Relaxed structures from a DFT study of Cl on O's site in amorphous In-Zn oxide (In:Zn = 1:2)

They can include metastable forms and reference structures, such as a clean host or a free molecule. Learned potentials proposed many of the starting structures, and made any amorphous part.

A periodic cell (ClIn24O83Zn48, charge +1), relaxed in r2SCAN:
156
Lattice="12.5277 0 0 0 12.5277 0 0 0 12.5277" pbc="T T T"
Zn 10.331 2.517 0.111
In 5.293 1.062 0.234
O 1.916 6.719 0.318
O 10.651 11.793 0.42
O 5.577 3.253 0.501
O 9.127 6.653 0.534
Zn 4.552 7.784 0.469
O 6.58 8.411 0.576
O 7.403 1.069 0.754
O 1.195 12.349 0.769
O 9.022 3.831 0.94
O 11.491 9.114 0.894
In 2.815 2.822 1.154
O 8.071 10.779 1.345
Zn 5.124 5.11 1.381
Zn 12.022 0.236 1.491
In 0.94 9.607 1.679
O 11.073 1.87 1.81
In 7.239 3.152 1.83
O 3.029 10.396 1.757
O 3.965 1.14 1.943
O 0.029 5.247 1.938
Zn 10.365 10.486 1.886
Zn 12.338 3.342 2.113
O 3.498 4.511 2.241
Zn 8.802 5.657 2.182
Zn 7.735 8.968 2.235
Zn 2.489 12.312 2.198
O 6.823 5.333 2.338
O 4.161 7.327 2.311
O 1.336 2.197 2.445
In 2.136 6.264 2.371
In 7.901 0.063 2.536
O 12.233 11.008 2.693
Zn 3.641 9.047 3.119
O 9.449 9.326 3.138
O 1.705 8.32 3.163
O 6.028 12.159 3.153
O 8.369 2.119 3.313
Zn 5.718 6.706 3.397
O 9.706 12.248 3.45
O 6.661 8.331 3.64
O 5.864 2.988 3.722
O 9.885 5.932 3.716
In 4.776 1.212 3.879
In 10.389 1.715 3.957
Zn 4.183 4.111 4.039
Zn 10.334 7.898 3.966
In 12.01 5.45 4.078
O 1.954 12.43 4.115
O 11.895 3.248 4.155
O 1.624 5.434 4.241
In 1.16 1.949 4.525
Zn 9.324 10.72 4.554
Zn 5.865 10.906 4.589
In 12.523 11.313 4.671
O 4.316 9.725 4.789
O 3.302 2.546 4.894
O 4.585 5.835 4.933
O 11.958 7.487 4.851
In 7.575 2.915 5.092
Zn 1.117 8.371 5.06
O 11.837 0.662 5.26
Zn 7.476 8.682 5.299
O 7.598 10.709 5.533
O 4.81 12.47 5.521
O 7.537 4.948 5.555
In 3.073 11.34 5.57
O 9.204 7.961 5.651
O 9.614 2.615 5.841
Zn 2.634 5.774 5.805
O 10.761 10.586 5.839
O 1.261 10.191 5.862
In 9.312 5.898 5.968
O 11.244 5.208 6.147
Zn 11.491 3.313 6.438
O 0.861 2.689 6.52
In 5.981 5.978 6.451
O 1.614 7.236 6.626
O 6.934 1.735 6.652
O 6.376 8.009 6.758
Zn 4.653 8.894 6.815
Zn 10.197 9.028 6.901
Zn 10.988 12.258 6.864
In 2.923 2.624 6.984
Zn 12.301 6.628 7.005
O 2.234 0.41 7.241
Zn 5.4 0.52 7.226
O 2.992 4.723 7.415
O 3.633 10.334 7.391
In 7.969 11.404 7.497
Zn 9.209 2.043 7.693
Zn 6.32 3.034 7.995
O 8.786 6.452 8.037
O 9.523 0.133 8.067
O 4.58 2.073 8.134
O 11.418 8.151 8.1
In 1.788 10.901 8.056
O 6.056 4.951 8.205
O 8.776 9.637 8.211
O 12.369 11.737 8.191
In 0.567 1.333 8.29
O 11.209 2.411 8.317
O 4.215 7.48 8.299
Zn 2.262 7.731 8.351
Zn 7.629 8.015 8.372
O 6.174 11.739 8.369
O 12.225 5.375 8.708
Zn 1.517 4.834 8.846
Zn 4.22 5.515 8.814
O 8.044 3.004 8.953
Zn 11.935 9.815 9.012
Zn 8.047 5.007 9.141
O 1.856 2.849 9.282
O 1.284 9.176 9.256
Zn 11.207 3.832 9.631
In 10.748 6.793 9.577
O 2.28 6.374 9.928
Zn 10.837 0.252 10.049
Zn 4.789 8.261 9.96
In 3.854 2.272 10.078
O 6.677 8.36 10.061
Zn 9.102 9.934 10.146
Cl 3.074 11.832 10.065
O 9.82 5.032 10.156
Zn 6.07 12.063 10.205
O 4.232 4.271 10.317
O 10.891 10.784 10.302
O 0.17 0.99 10.454
Zn 7.836 1.927 10.523
O 5.954 1.454 10.689
O 9.471 8.13 10.804
O 7.398 5.311 11.025
O 7.845 11.256 10.951
Zn 0.761 2.819 11.059
O 9.549 1.356 11.165
In 1.478 7.991 11.185
O 12.069 6.937 11.332
Zn 5.78 4.465 11.424
O 3.757 8.739 11.485
Zn 1.619 0.319 11.575
Zn 3.018 5.434 11.6
In 7.628 7.301 11.616
O 11.643 3.68 11.655
O 3.248 1.573 11.924
Zn 9.205 4.918 11.934
Zn 11.827 10.502 11.975
O 5.082 11.544 12.039
O 1.217 9.877 12.092
O 1.787 3.986 12.23
O 4.815 6.029 12.247
Zn 3.277 10.455 12.312
Zn 8.918 12.345 12.284
In 6.668 10.335 12.425
Zn 0.195 5.371 12.477
Zn 10.651 7.711 12.489

A periodic cell (ClIn24O83Zn48, charge +1), relaxed in HSE06:
156
Lattice="12.5277 0 0 0 12.5277 0 0 0 12.5277" pbc="T T T"
In 5.3 1.079 0.232
Zn 10.327 2.584 0.174
O 1.907 6.693 0.319
O 10.732 11.873 0.277
O 5.598 3.26 0.49
O 9.097 6.683 0.532
Zn 4.591 7.769 0.47
O 6.616 8.449 0.547
O 7.373 1.077 0.815
O 1.242 12.338 0.779
O 8.992 3.866 0.943
O 11.463 9.128 0.924
In 2.824 2.811 1.189
O 8.135 10.85 1.311
Zn 5.114 5.085 1.388
Zn 12.07 0.259 1.482
In 0.937 9.62 1.698
O 11.094 1.875 1.832
In 7.227 3.153 1.839
O 3.028 10.387 1.778
Zn 10.364 10.559 1.862
O 3.985 1.151 1.958
O 0.034 5.244 1.954
Zn 12.369 3.34 2.157
Zn 8.793 5.649 2.176
Zn 7.776 8.943 2.199
Zn 2.519 12.311 2.22
O 3.493 4.497 2.26
O 6.813 5.321 2.345
O 4.157 7.305 2.303
In 2.136 6.252 2.366
O 1.351 2.177 2.473
In 7.875 0.087 2.592
O 12.23 11.032 2.675
O 1.687 8.308 3.14
Zn 3.624 9.015 3.107
O 9.457 9.332 3.099
O 6.014 12.156 3.159
O 8.379 2.128 3.313
Zn 5.715 6.7 3.397
O 9.704 12.247 3.415
O 6.661 8.332 3.59
O 5.866 2.971 3.694
O 9.899 5.934 3.696
In 4.781 1.213 3.907
Zn 10.328 7.898 3.945
In 10.393 1.72 3.965
Zn 4.19 4.094 4.055
In 12.015 5.459 4.082
O 1.956 12.417 4.132
O 11.907 3.252 4.171
O 1.622 5.467 4.239
In 1.159 1.924 4.545
Zn 9.333 10.711 4.531
Zn 5.837 10.874 4.559
In 12.52 11.312 4.657
O 11.947 7.485 4.84
O 4.306 9.678 4.782
O 3.304 2.533 4.923
O 4.598 5.819 4.951
In 7.58 2.941 5.073
Zn 1.106 8.354 5.052
O 11.836 0.652 5.224
Zn 7.465 8.649 5.26
O 7.552 4.969 5.507
O 7.58 10.668 5.466
In 3.063 11.274 5.537
O 4.767 12.43 5.505
O 9.197 7.949 5.627
O 9.602 2.652 5.812
Zn 2.633 5.771 5.813
O 1.255 10.184 5.821
O 10.784 10.546 5.789
In 9.323 5.896 5.944
O 11.245 5.219 6.139
Zn 11.504 3.322 6.422
In 6.016 5.965 6.437
O 6.771 1.807 6.548
O 0.855 2.652 6.524
O 1.608 7.231 6.632
O 6.363 7.993 6.729
Zn 4.627 8.858 6.803
Zn 10.18 9.018 6.883
Zn 10.98 12.202 6.857
In 2.893 2.602 7.008
Zn 12.287 6.643 7.008
Zn 5.344 0.529 7.208
O 2.22 0.437 7.334
O 2.96 4.701 7.42
O 3.609 10.317 7.365
In 7.889 11.358 7.42
Zn 9.258 2.044 7.677
O 9.385 0.133 7.76
Zn 6.298 3.032 7.971
O 8.751 6.428 7.988
O 11.395 8.159 8.109
In 1.817 10.936 8.076
O 4.547 2.074 8.162
O 6.04 4.946 8.179
O 8.754 9.645 8.185
O 12.392 11.714 8.153
In 0.515 1.319 8.333
O 11.217 2.446 8.302
O 4.199 7.484 8.304
Zn 7.629 8.006 8.341
O 6.148 11.755 8.348
Zn 2.249 7.745 8.354
O 12.218 5.404 8.719
Zn 1.504 4.838 8.849
Zn 4.211 5.507 8.784
O 8.044 2.992 8.911
Zn 11.957 9.84 8.974
Zn 8.051 5.001 9.124
O 1.823 2.852 9.312
O 1.297 9.197 9.266
Zn 11.197 3.856 9.63
In 10.774 6.811 9.602
O 2.268 6.378 9.938
Zn 4.791 8.268 9.957
O 6.677 8.35 10.032
In 3.843 2.299 10.084
Zn 9.11 9.965 10.109
Cl 3.122 11.782 10.097
O 9.816 5.066 10.158
Zn 6.093 12.081 10.189
O 4.232 4.283 10.31
O 10.922 10.752 10.317
O 0.238 0.982 10.527
Zn 7.863 1.932 10.487
Zn 11.001 0.183 10.696
O 5.979 1.456 10.698
O 9.478 8.151 10.792
O 7.388 5.347 11.001
O 7.841 11.262 10.955
Zn 0.777 2.838 11.088
In 1.497 7.972 11.193
O 9.521 1.386 11.275
Zn 5.78 4.483 11.422
O 12.068 6.96 11.353
O 3.776 8.726 11.5
Zn 1.723 0.316 11.605
Zn 3.019 5.424 11.604
In 7.642 7.333 11.576
O 11.65 3.692 11.653
O 3.286 1.593 11.928
Zn 9.163 4.956 11.929
Zn 11.844 10.383 11.972
O 1.228 9.823 12.129
O 5.096 11.556 12.08
O 1.81 3.968 12.274
O 4.812 6.015 12.262
Zn 3.298 10.428 12.344
In 6.683 10.375 12.445
Zn 8.838 12.366 12.368
Zn 0.206 5.373 12.495
Zn 10.637 7.718 12.499

A periodic cell (ClIn24O83Zn48, charge -1), relaxed in r2SCAN:
156
Lattice="12.5277 0 0 0 12.5277 0 0 0 12.5277" pbc="T T T"
Zn 10.332 2.487 0.11
In 5.279 0.965 0.231
O 10.639 11.785 0.319
O 1.875 6.621 0.363
O 5.556 3.191 0.454
O 9.133 6.576 0.546
Zn 4.565 7.741 0.534
O 6.565 8.43 0.55
O 1.357 0.088 0.67
O 7.386 1.016 0.811
O 9.023 3.792 0.947
O 11.408 9.081 0.908
Zn 12.097 0.25 1.246
In 2.816 2.68 1.158
O 7.966 10.799 1.298
Zn 5.116 4.99 1.403
In 0.856 9.434 1.729
O 11.082 1.81 1.794
In 7.227 3.068 1.759
Zn 10.303 10.533 1.825
O 3.989 1.116 2.034
O 12.488 5.221 1.959
O 2.862 10.348 1.957
Zn 12.273 3.325 2.11
O 3.469 4.444 2.238
Zn 8.768 5.591 2.184
Zn 7.624 9.045 2.219
Zn 2.513 12.287 2.23
O 6.809 5.34 2.32
In 2.128 6.158 2.408
O 4.117 7.337 2.372
O 1.302 2.269 2.481
O 12.229 11.058 2.482
In 7.834 0.003 2.597
O 9.404 9.332 3.079
O 1.63 8.149 3.164
O 8.379 2.091 3.302
Zn 3.534 9.002 3.284
Zn 5.714 6.699 3.367
O 6.014 12.183 3.367
O 9.7 12.18 3.423
O 5.867 2.999 3.511
O 6.605 8.352 3.641
O 9.824 5.882 3.731
Zn 10.221 7.862 3.905
In 4.798 1.241 4.041
In 10.352 1.668 3.967
Zn 4.251 4.107 4.019
In 11.958 5.439 4.084
O 1.956 0.035 4.187
O 11.82 3.232 4.207
O 1.569 5.312 4.283
In 0.051 11.528 4.385
In 1.225 2.105 4.524
Zn 9.27 10.646 4.527
Zn 5.689 10.891 4.747
O 11.845 7.459 4.782
O 3.339 2.603 4.933
O 4.548 5.836 4.919
In 7.575 3.076 4.977
Zn 0.975 8.364 5.021
O 4.156 9.703 4.989
O 11.781 0.657 5.271
Zn 7.389 8.697 5.322
O 7.499 5.08 5.534
O 1.022 10.202 5.528
O 7.508 10.695 5.509
O 9.15 7.99 5.627
O 4.617 12.377 5.669
Zn 2.592 5.746 5.827
O 9.494 2.54 5.871
In 2.749 11.411 5.92
In 9.299 5.939 6
O 6.158 2.302 6.175
O 11.223 5.207 6.179
O 10.262 10.7 6.174
Zn 11.524 3.307 6.417
O 0.917 2.647 6.534
In 5.886 6.008 6.474
O 1.569 7.257 6.57
O 6.305 8.037 6.788
Zn 4.537 8.939 6.828
Zn 11.305 12.164 6.922
In 3.012 2.623 7.042
Zn 10.097 8.909 7.019
Zn 5.562 0.652 7.096
Zn 12.328 6.584 7.068
In 8.433 11.384 7.322
O 3.021 4.727 7.434
O 2.422 0.49 7.475
O 3.052 10.075 7.515
Zn 9.377 2.009 7.782
Zn 6.252 3.167 7.918
O 7.103 0.193 8.074
O 8.83 6.511 8.055
Zn 2.235 8.233 8.075
O 11.481 8.185 8.107
O 9.9 0.166 8.223
O 4.643 2.046 8.245
O 0.176 11.692 8.162
O 11.304 2.543 8.286
O 6.041 5.085 8.276
O 4.106 7.563 8.299
O 8.669 9.585 8.314
In 0.609 1.336 8.356
Zn 7.515 7.987 8.414
O 12.282 5.439 8.745
O 8.03 3.05 8.78
Zn 1.569 4.854 8.928
Zn 4.142 5.639 8.902
Zn 12.161 9.915 8.871
Zn 8.064 5.048 9.129
In 2.317 11.264 9.12
O 1.85 2.867 9.339
Cl 5.165 10.658 9.282
O 1.345 9.18 9.483
In 10.774 6.841 9.602
Zn 11.302 3.894 9.654
Zn 6.632 12.287 9.868
O 2.385 6.267 10.042
Zn 4.712 8.302 9.999
Zn 10.831 0.206 10.062
In 3.87 2.271 10.112
O 9.854 5.043 10.134
O 6.604 8.079 10.11
Zn 9.196 9.896 10.175
O 10.98 10.713 10.239
O 4.266 4.255 10.323
Zn 7.873 2.086 10.431
O 0.135 0.958 10.495
O 6.073 1.402 10.739
O 9.457 8.09 10.854
O 7.911 11.23 10.963
O 7.457 5.191 11.054
O 9.51 1.399 11.168
Zn 0.763 2.693 11.156
In 1.541 7.909 11.195
Zn 1.795 0.024 11.361
Zn 5.796 4.438 11.419
O 12.077 6.91 11.362
O 3.708 8.7 11.597
O 11.654 3.684 11.682
Zn 3.043 5.341 11.675
In 7.612 7.209 11.676
O 3.318 1.442 11.874
Zn 9.277 4.87 11.927
Zn 11.821 10.403 11.937
O 1.196 9.817 12.206
O 1.809 3.873 12.275
O 4.841 5.985 12.311
In 6.56 10.345 12.299
Zn 8.867 12.396 12.313
O 4.875 11.446 12.427
Zn 0.214 5.333 12.495
Zn 10.639 7.649 12.505
Zn 3.192 10.411 12.49

A periodic cell (ClIn24O83Zn48, charge -1), relaxed in HSE06:
156
Lattice="12.5277 0 0 0 12.5277 0 0 0 12.5277" pbc="T T T"
Zn 10.336 2.499 0.106
In 5.279 0.983 0.214
O 10.634 11.777 0.337
O 5.59 3.191 0.445
O 1.871 6.617 0.37
O 9.122 6.592 0.545
Zn 4.587 7.726 0.538
O 6.58 8.444 0.53
O 1.352 0.104 0.662
O 7.376 1.009 0.823
O 9.011 3.792 0.926
O 11.413 9.083 0.922
Zn 12.091 0.25 1.247
In 2.811 2.683 1.16
O 7.956 10.805 1.334
Zn 5.12 4.96 1.404
In 0.857 9.444 1.727
O 11.086 1.819 1.794
In 7.235 3.061 1.76
Zn 10.319 10.537 1.85
O 3.993 1.13 2.02
O 12.491 5.218 1.968
O 2.855 10.357 1.958
Zn 12.285 3.321 2.128
O 3.468 4.437 2.241
Zn 8.765 5.585 2.177
Zn 7.647 9.037 2.226
Zn 2.515 12.299 2.212
O 6.806 5.318 2.329
In 2.137 6.165 2.405
O 4.113 7.342 2.379
O 1.318 2.271 2.491
O 12.245 11.061 2.493
In 7.829 0.016 2.603
O 1.619 8.157 3.15
O 9.42 9.337 3.099
O 8.39 2.104 3.295
Zn 3.522 9.011 3.285
Zn 5.71 6.695 3.363
O 6.022 12.203 3.38
O 9.679 12.195 3.43
O 5.873 2.976 3.514
O 6.629 8.326 3.632
O 9.842 5.884 3.715
Zn 10.225 7.855 3.92
In 4.785 1.239 4.025
In 10.358 1.667 3.962
Zn 4.261 4.097 4.018
In 11.967 5.442 4.082
O 1.975 0.052 4.19
O 11.833 3.224 4.209
O 1.574 5.34 4.273
In 0.094 11.552 4.375
In 1.242 2.109 4.522
Zn 9.269 10.661 4.538
O 11.85 7.449 4.804
Zn 5.689 10.912 4.757
O 3.347 2.601 4.942
O 4.566 5.818 4.929
In 7.581 3.053 4.973
Zn 0.974 8.369 5.017
O 4.165 9.707 4.992
O 11.768 0.637 5.255
Zn 7.389 8.69 5.319
O 7.529 5.052 5.514
O 1.046 10.218 5.502
O 7.502 10.683 5.516
O 9.146 7.97 5.629
O 4.606 12.394 5.659
Zn 2.598 5.762 5.826
O 9.498 2.524 5.852
In 2.759 11.418 5.931
In 9.309 5.928 5.986
O 6.191 2.297 6.192
O 11.221 5.198 6.164
O 10.232 10.691 6.198
Zn 11.535 3.299 6.402
In 5.935 5.986 6.445
O 0.924 2.623 6.523
O 1.568 7.265 6.573
O 6.293 8.01 6.767
Zn 4.527 8.923 6.827
Zn 11.28 12.161 6.913
In 3.004 2.621 7.04
Zn 12.309 6.604 7.05
Zn 10.065 8.896 7.034
Zn 5.551 0.663 7.096
In 8.418 11.371 7.327
O 2.996 4.717 7.428
O 2.421 0.491 7.477
O 3.048 10.088 7.518
Zn 9.386 2.018 7.767
Zn 6.255 3.163 7.928
O 8.802 6.488 8.017
O 7.063 0.132 8.082
Zn 2.232 8.236 8.085
O 11.46 8.188 8.121
O 9.871 0.169 8.214
O 4.626 2.059 8.245
O 6.028 5.079 8.243
O 0.157 11.711 8.157
O 11.315 2.539 8.275
O 4.095 7.57 8.307
O 8.643 9.582 8.322
In 0.618 1.333 8.358
Zn 7.502 7.969 8.396
O 12.277 5.454 8.736
O 8.037 3.045 8.787
Zn 1.564 4.868 8.919
Zn 4.142 5.635 8.872
Zn 12.161 9.924 8.883
Zn 8.07 5.048 9.127
In 2.312 11.259 9.119
O 1.843 2.869 9.338
Cl 5.128 10.637 9.322
O 1.336 9.176 9.494
Zn 11.292 3.907 9.635
In 10.806 6.846 9.623
Zn 6.608 12.256 9.883
Zn 10.832 0.206 10.042
O 2.374 6.271 10.05
Zn 4.714 8.304 10.008
In 3.853 2.295 10.104
O 9.859 5.069 10.131
O 6.599 8.039 10.091
Zn 9.187 9.896 10.174
O 10.972 10.715 10.247
O 4.275 4.263 10.311
Zn 7.879 2.065 10.425
O 0.132 0.969 10.481
O 6.081 1.39 10.737
O 9.47 8.091 10.851
O 7.456 5.222 11.044
O 7.895 11.212 10.991
Zn 0.759 2.704 11.149
O 9.512 1.388 11.174
In 1.547 7.909 11.206
Zn 1.788 0.045 11.353
Zn 5.798 4.461 11.418
O 12.084 6.919 11.374
O 3.706 8.685 11.614
O 11.656 3.691 11.668
Zn 3.041 5.343 11.67
In 7.629 7.235 11.657
O 3.331 1.465 11.864
Zn 9.259 4.897 11.922
Zn 11.811 10.401 11.948
O 1.193 9.807 12.213
O 1.816 3.866 12.282
O 4.828 5.968 12.33
Zn 8.87 12.393 12.314
In 6.558 10.376 12.356
O 4.877 11.463 12.442
Zn 0.224 5.332 12.506
Zn 10.642 7.655 12.513
Zn 3.203 10.393 12.498
